Relaxed structures: amorphous Si56B44 oxynitride with 39% N

A learned potential made each cell by melting and quenching, and DFT then relaxed it at 0 K.

A cell of the glass, with its volume free (B18N24O37Si23), relaxed in r2SCAN+rVV10:
102
Lattice="10.8834 0 0 0 10.8834 0 0 0 10.8834" pbc="T T T"
O 7.531 4.018 0.305
O 8.825 1.849 0.371
B 10.173 1.75 0.471
B 6.63 5.052 0.485
O 5.938 10.555 0.455
Si 6.44 9.077 0.731
Si 7.38 2.476 0.778
B 10.68 10.319 0.76
N 0.297 2.583 1.076
O 7.882 9.065 1.326
N 7.035 6.072 1.375
Si 3.642 7.98 1.362
O 2.776 9.287 1.471
B 1.505 1.974 1.738
N 10.611 9.427 1.687
B 0.818 3.758 1.818
B 8.164 6.474 1.839
O 1.907 0.7 1.916
O 5.261 8.447 1.861
N 2.142 3.162 2.212
N 9.295 7.081 2.34
Si 9.186 8.858 2.268
N 7.126 2.327 2.423
O 3.252 6.861 2.439
N 0.714 4.995 2.594
Si 2.582 10.365 2.7
Si 10.572 6.245 3.215
O 4.091 10.698 3.234
B 4.12 6.175 3.252
B 5.501 8.088 3.267
B 7.021 3.16 3.394
Si 2.154 4.255 3.48
O 10.684 1.462 3.578
O 5.318 6.778 3.578
O 8.613 9.662 3.569
N 3.75 4.934 3.804
O 0.644 7.416 3.762
O 1.796 9.736 3.942
N 5.737 9.084 4.204
B 5.032 10.364 4.172
N 6.648 4.012 4.401
O 9.708 5.599 4.432
B 10.643 1.972 4.685
Si 4.941 4.213 4.844
Si 0.933 8.653 4.805
O 1.655 3.711 4.914
Si 8.882 9.769 5.15
O 5.325 0.281 5.217
O 4.347 2.765 5.194
O 10.398 9.267 5.304
B 6.255 8.549 5.517
B 6.979 4.765 5.64
O 8.836 0.35 5.882
N 7.641 8.75 5.903
N 10.529 2.482 5.969
Si 9.612 5.733 6.042
Si 4.815 1.516 6.122
N 5.643 5.141 6.121
N 1.687 7.97 6.138
O 5.37 7.753 6.219
Si 0.855 3.7 6.337
O 8.171 4.954 6.272
N 0.294 5.309 6.643
O 9.359 7.201 6.662
O 1.563 10.384 6.736
Si 9.473 1.452 6.907
Si 4.77 6.372 6.93
B 8.197 7.867 6.93
N 3.465 1.062 7.005
O 6.121 1.913 6.969
N 3.154 5.651 6.953
Si 1.59 6.51 6.982
B 2.825 10.653 7.143
O 8.344 2.388 7.547
B 7.021 2.63 7.699
N 1.805 3.346 7.685
Si 1.697 8.883 7.76
N 3.312 9.611 8.015
O 10.28 0.856 8.144
O 7.616 7.66 8.13
Si 2.804 2.031 8.238
Si 2.983 4.456 8.241
O 1.504 7.316 8.409
O 5.72 9.499 8.462
O 6.637 3.583 8.586
N 5.085 6.735 8.568
B 4.48 10.054 8.713
N 3.997 3.147 8.805
Si 6.198 7.995 8.813
O 0.698 9.574 8.935
Si 0.477 0.259 9.186
O 1.857 1.135 9.194
O 4.518 0.292 9.553
O 2.915 5.346 9.603
Si 5.453 3.369 9.7
Si 4.318 6.076 9.966
O 6.408 8.044 10.413
B 5.472 0.662 10.49
N 5.367 4.88 10.637
N 5.981 1.991 10.659
N 10.703 0.461 10.761
O 3.848 7.386 10.812

A cell of the glass, with its volume free (B18N24O37Si23), relaxed in r2SCAN+rVV10:
102
Lattice="11.3047 0 0 0 11.3047 0 0 0 11.3047" pbc="T T T"
B 1.869 7.654 0.285
O 3.246 7.77 0.342
Si 10.69 10.994 0.259
Si 1.652 3.032 0.847
O 10.094 0.998 1.001
B 1.822 5.555 1.055
N 10.169 9.576 1.08
B 7.392 8.536 1.279
N 1.268 6.847 1.353
O 1.386 1.755 1.797
O 6.115 8.292 1.806
N 1.727 4.399 1.872
B 9.516 1.363 2.193
O 8.158 1.473 2.361
N 8.193 8.565 2.533
B 0.501 6.9 2.568
Si 9.883 9.091 2.685
B 6.808 8.574 2.993
B 1.057 4.476 3.137
O 5.738 1.511 3.169
N 11.172 8.077 3.166
O 10.292 1.619 3.295
O 3.395 1.902 3.273
Si 1.773 1.939 3.377
N 0.367 5.698 3.405
B 4.664 2.22 3.637
O 6.773 5.051 3.624
Si 7.275 1.515 3.742
B 8.062 5.316 3.739
N 9.925 10.316 3.896
O 1.15 3.346 3.953
N 9.274 5.442 4.065
O 6.156 8.938 4.115
Si 10.82 0.454 4.317
O 1.129 0.698 4.255
B 10.537 5.981 4.302
B 0.2 8.036 4.636
O 7.551 0.203 4.674
O 7.485 2.837 4.702
N 4.877 3.251 4.677
Si 6.373 4.034 4.911
O 4.423 6.915 5.177
Si 5.154 8.409 5.242
N 1.252 8.808 5.172
Si 8.868 10.704 5.227
N 10.799 7.006 5.34
B 2.472 9.09 5.285
N 3.815 9.524 5.39
B 3.881 10.908 5.538
N 3.826 0.85 5.702
O 10.004 0.502 5.762
Si 4.25 2.432 6.035
O 8.405 9.518 6.229
N 6.381 5.091 6.299
O 2.987 3.333 6.55
Si 5.264 6.403 6.511
N 6.114 7.951 6.571
Si 10.314 6.669 6.912
O 10.584 5.068 7.143
N 8.591 6.862 7.143
Si 7.69 8.342 7.125
O 5.388 2.246 7.195
Si 7.604 5.468 7.512
O 8.494 4.156 7.79
B 9.861 4.193 7.91
O 4.397 6.26 7.878
O 11.202 7.475 8.028
O 1.864 1.589 8.119
Si 2.49 3.08 8.056
B 2.486 0.458 8.566
O 7.489 8.912 8.64
Si 5.013 1.87 8.741
O 1.707 10.629 8.706
O 6.756 5.933 8.842
N 3.908 0.477 8.943
O 10.496 3.468 8.866
O 3.927 3.101 8.979
N 1.859 4.251 9.03
Si 5.231 6.285 9.319
N 6.349 1.744 9.722
Si 11.227 7.307 9.651
B 4.366 10.675 9.737
Si 0.327 4.207 9.777
B 6.35 0.472 9.963
Si 6.547 8.95 9.963
N 5.819 10.514 10.031
O 11.169 5.739 10.064
N 5.222 7.847 10.079
Si 1.767 9.859 10.148
O 4.605 5.125 10.221
O 9.793 7.846 10.159
O 9.788 10.571 10.22
Si 3.189 4.289 10.252
N 3.496 9.714 10.329
N 1.182 8.238 10.403
B 4.009 8.424 10.725
Si 9.325 9.153 10.945
O 0.414 3.277 11.112
O 2.361 5.446 11.117
O 0.971 10.908 11.164
O 3.035 2.998 11.29
N 7.676 8.864 11.251

A cell of the glass, with its volume free (B17N23O37Si23), relaxed in r2SCAN+rVV10:
100
Lattice="10.721 0 0 0 10.721 0 0 0 10.721" pbc="T T T"
N 2.88 0.272 0.247
Si 1.565 9.856 0.177
O 4.134 7.945 0.429
Si 3.142 4.775 0.711
N 6.939 0.392 0.801
N 3.804 3.214 0.902
Si 7.695 7.103 1.039
N 9.944 3.07 1.12
B 0.698 5.974 1.119
N 6.027 6.915 1.133
N 1.487 4.74 1.245
O 7.956 8.745 1.175
Si 3.199 1.625 1.27
B 7.189 9.814 1.465
O 1.045 9.399 1.655
B 5.878 0.524 1.812
B 4.883 2.863 1.798
N 4.799 1.406 1.923
Si 0.745 3.388 1.94
O 3.841 5.714 1.865
Si 4.406 7.22 1.97
O 8.613 6.358 2.14
N 0.355 6.807 2.289
N 1.853 2.089 2.351
B 9.347 3.515 2.39
O 5.607 3.668 2.591
N 6.219 10.021 2.568
Si 1.29 8.182 2.734
O 8.08 3.59 2.79
N 2.994 8.006 2.829
B 9.749 6.586 2.862
O 10.45 3.828 3.195
O 5.279 7.882 3.484
B 5.517 9.362 3.569
Si 6.76 3.657 3.727
B 2.124 1.982 3.763
O 3.343 1.503 4.188
O 9.559 6.619 4.201
Si 3.774 8.248 4.292
N 0.703 8.628 4.322
O 6.777 2.264 4.636
N 4.593 9.76 4.622
O 1.23 2.349 4.738
N 6.535 4.95 4.755
B 0.934 9.92 4.98
Si 3.619 0.324 5.249
Si 10.427 7.536 5.19
N 10.572 0.095 5.306
O 9.271 2.464 5.405
O 3.308 7.203 5.383
O 2.218 10.217 5.37
Si 0.013 1.786 5.614
B 5.964 5.564 5.718
Si 7.794 1.935 5.856
N 9.221 8.507 5.977
O 7.965 0.322 6.119
O 0.489 6.504 6.174
Si 9.343 10.181 6.311
O 4.018 1.025 6.672
N 5.373 6.221 6.784
Si 3.691 6.623 6.832
B 8.341 7.87 6.818
O 3.05 5.176 7.121
O 0.31 1.963 7.19
O 7.286 2.65 7.223
B 0.157 5.867 7.349
O 0.438 4.554 7.557
N 7.572 7.375 7.679
O 9.869 10.266 7.826
O 3.142 7.691 7.889
Si 3.865 1.963 7.985
O 4.906 3.319 8.091
Si 0.814 3.111 8.186
Si 6.303 6.478 8.246
N 2.507 2.922 8.28
O 10.194 6.612 8.25
Si 6.571 3.249 8.549
Si 3.335 4.411 8.528
N 6.858 4.912 8.9
O 4.15 9.701 9.214
O 4.371 1.231 9.308
N 5.294 7.343 9.296
Si 3.594 8.162 9.407
Si 9.75 10.214 9.425
O 8.517 0.496 9.73
O 0.186 2.926 9.659
B 8.01 5.125 9.746
Si 9.81 7.06 9.742
O 6.829 2.207 9.786
O 8.868 4.069 9.848
O 9.673 8.653 9.843
B 3.813 0.105 9.855
N 3.305 5.325 9.858
O 2.041 8.582 9.999
O 0.369 10.708 10.178
B 7.414 1.049 10.325
N 8.295 6.457 10.275
B 9.87 3.359 10.453
O 0.258 6.344 10.619
B 5.366 7.328 10.673

A cell of the glass, with its volume free (B18N22O36Si21), relaxed in r2SCAN+rVV10:
97
Lattice="10.9264 0 0 0 10.9264 0 0 0 10.9264" pbc="T T T"
O 7.524 4.364 0.15
B 5.726 7.993 0.196
Si 4.216 0.964 0.486
N 9.629 2.67 0.478
O 4.107 10.266 0.511
Si 9.101 0.992 0.717
O 2.185 4.768 0.709
N 7.345 0.974 0.844
O 5.327 4.633 0.827
N 10.821 8.925 0.948
B 7.379 7.686 1.001
B 1.324 9.19 1.021
O 2.82 1.619 1.073
N 6.082 7.149 1.337
O 8.595 7.491 1.55
B 10.044 2.829 1.81
N 5.079 1.401 1.937
B 6.497 1.222 2.046
Si 5.473 5.739 2.022
Si 9.664 8.578 2.095
O 1.767 9.853 2.112
Si 2.698 4.904 2.217
O 9.639 1.464 2.385
O 8.883 10.035 2.401
O 3.916 5.947 2.468
Si 3.481 1.793 2.586
N 10.533 3.715 2.761
O 1.429 5.527 3.037
N 3.186 3.428 3.093
O 6.473 5.259 3.208
B 2.466 10.151 3.189
O 7.128 1.314 3.274
B 0.35 4.819 3.408
N 2.85 0.594 3.644
B 9.328 9.871 3.748
Si 8.654 1.337 3.799
N 9.957 8.553 3.808
B 9.943 3.667 4.119
N 2.93 9.24 4.219
B 3.596 3.863 4.359
N 8.931 2.813 4.592
O 8.22 6.741 4.637
N 10.638 4.773 4.699
Si 6.946 5.755 4.691
N 9.116 10.895 4.708
B 2.968 8.023 4.855
Si 3.427 10.689 5.043
O 5.026 10.852 5.135
Si 9.432 7.662 5.195
O 5.719 6.497 5.384
N 3.968 4.383 5.455
O 7.399 4.462 5.566
N 3.108 7.018 5.631
B 8.04 3.288 5.653
B 10.706 5.421 5.989
Si 4.312 5.935 6.041
O 10.506 6.773 6.024
B 5.808 0.224 6.211
O 8.941 8.771 6.269
Si 8.625 10.351 6.337
O 7.032 10.61 6.279
O 2.653 10.726 6.429
O 7.846 2.505 6.743
O 10.875 4.688 7.116
O 5.267 1.015 7.204
O 4.685 5.857 7.618
N 9.217 0.218 7.696
Si 8.668 1.836 7.96
Si 2.35 10.247 7.969
O 2.038 8.622 8.102
N 10.271 2.292 8.373
Si 10.768 3.893 8.519
N 1.255 0.242 8.718
Si 5.072 0.402 8.693
O 3.856 10.297 8.677
Si 10.62 0.606 8.773
B 4.725 5.308 8.838
O 6.569 10.802 9.163
O 1.224 3.974 9.333
N 7.832 2.255 9.414
O 9.517 4.564 9.363
O 5.947 5.012 9.433
O 3.602 5.039 9.536
Si 1.344 8.133 9.481
O 10.747 8.785 9.494
O 1.38 6.528 9.696
N 5.017 1.527 10.031
Si 2.102 5.115 10.045
Si 6.748 1.181 10.171
Si 8.659 3.534 10.277
O 4.515 8.149 10.543
N 9.906 10.921 10.478
B 10.384 9.544 10.583
B 6.231 4.652 10.717
N 2.172 8.854 10.844
O 7.009 8.522 10.851
B 3.597 9.128 10.885

A cell of the glass, with its volume free (B18N24O37Si23), relaxed in r2SCAN+rVV10:
102
Lattice="10.7805 0 0 0 10.7805 0 0 0 10.7805" pbc="T T T"
O 6.04 3.373 0.036
O 3.974 0.71 0.106
Si 2.505 1.324 0.073
O 4.886 7.477 0.14
N 2.434 6.693 0.721
O 8.637 7.173 0.659
Si 5.392 0.454 0.843
B 10.11 4.677 1.275
O 5.579 9.712 1.26
O 1.781 1.296 1.523
Si 5.66 3.244 1.625
Si 5.218 8.186 1.57
N 4.438 4.323 1.946
O 7.66 5.233 2.029
N 5.573 1.53 2.107
Si 7.939 6.827 2.078
O 6.55 7.583 2.217
N 10.588 5.119 2.381
Si 2.496 7.128 2.426
B 2.128 0.779 2.741
N 3.912 8.124 2.697
N 6.973 3.171 2.771
N 1.133 8.016 2.844
O 3.13 10.648 2.814
B 7.786 4.265 3.014
B 6.674 1.794 3.061
Si 3.622 4.434 3.3
N 8.804 7.078 3.555
N 2.6 5.738 3.666
Si 3.932 9.563 3.714
O 1.464 1.215 3.84
Si 9.805 5.663 3.777
O 5.483 9.981 3.933
N 7.31 0.897 3.999
B 0.766 8.385 4.013
B 6.8 10.322 4.033
N 8.656 4.449 4.155
O 7.756 9.378 4.224
O 3.721 3.3 4.459
O 10.059 1.353 4.61
Si 7.836 7.861 4.748
B 0.568 0.992 4.839
O 0.12 5.971 4.947
O 6.325 7.295 5.052
Si 8.548 1.19 5.209
Si 1.721 5.664 5.204
N 0.562 8.703 5.326
N 3.361 9.648 5.357
O 6.311 4.372 5.547
Si 7.923 4.086 5.624
O 1.728 4.139 5.81
O 1.041 0.405 6.017
O 8.143 2.546 6.003
Si 3.226 3.536 6.006
Si 1.781 9.725 6.067
O 8.717 0.038 6.346
B 5.505 5.125 6.32
B 0.639 7.57 6.296
O 8.398 7.843 6.261
O 5.389 0.672 6.356
N 1.952 6.869 6.4
B 5.886 7.468 6.371
N 4.135 4.8 6.634
Si 4.583 10.009 6.572
O 8.492 5.125 6.72
O 5.534 8.729 6.813
O 3.33 2.279 6.986
N 5.77 6.306 7.185
O 10.608 7.42 7.347
Si 4.574 1.421 7.608
B 2.457 7.551 7.594
N 1.998 8.979 7.646
Si 9.078 7.776 7.707
Si 8.85 0.021 7.96
B 8.818 5.131 8.033
Si 4.4 5.706 8.098
N 3.91 10.668 8.052
O 7.567 0.856 8.444
O 8.882 9.222 8.426
O 10.162 0.773 8.529
O 9.25 3.917 8.531
N 3.281 6.898 8.654
N 5.552 2.236 8.753
N 8.781 6.4 8.757
Si 2.554 10.047 8.9
B 0.396 1.341 9.246
O 4.813 4.632 9.24
B 6.575 1.251 9.267
N 1.609 0.579 9.573
B 5.411 3.438 9.598
B 9.932 3.687 9.688
N 0.279 2.744 9.76
B 1.473 3.522 10.134
O 1.42 4.885 10.146
O 2.886 9.059 10.153
Si 9.457 6.332 10.33
Si 3.381 7.518 10.305
O 2.642 2.898 10.437
O 0.217 6.874 10.444
O 6.529 0.676 10.482
N 9.61 4.612 10.774
B 1.325 6.113 10.753
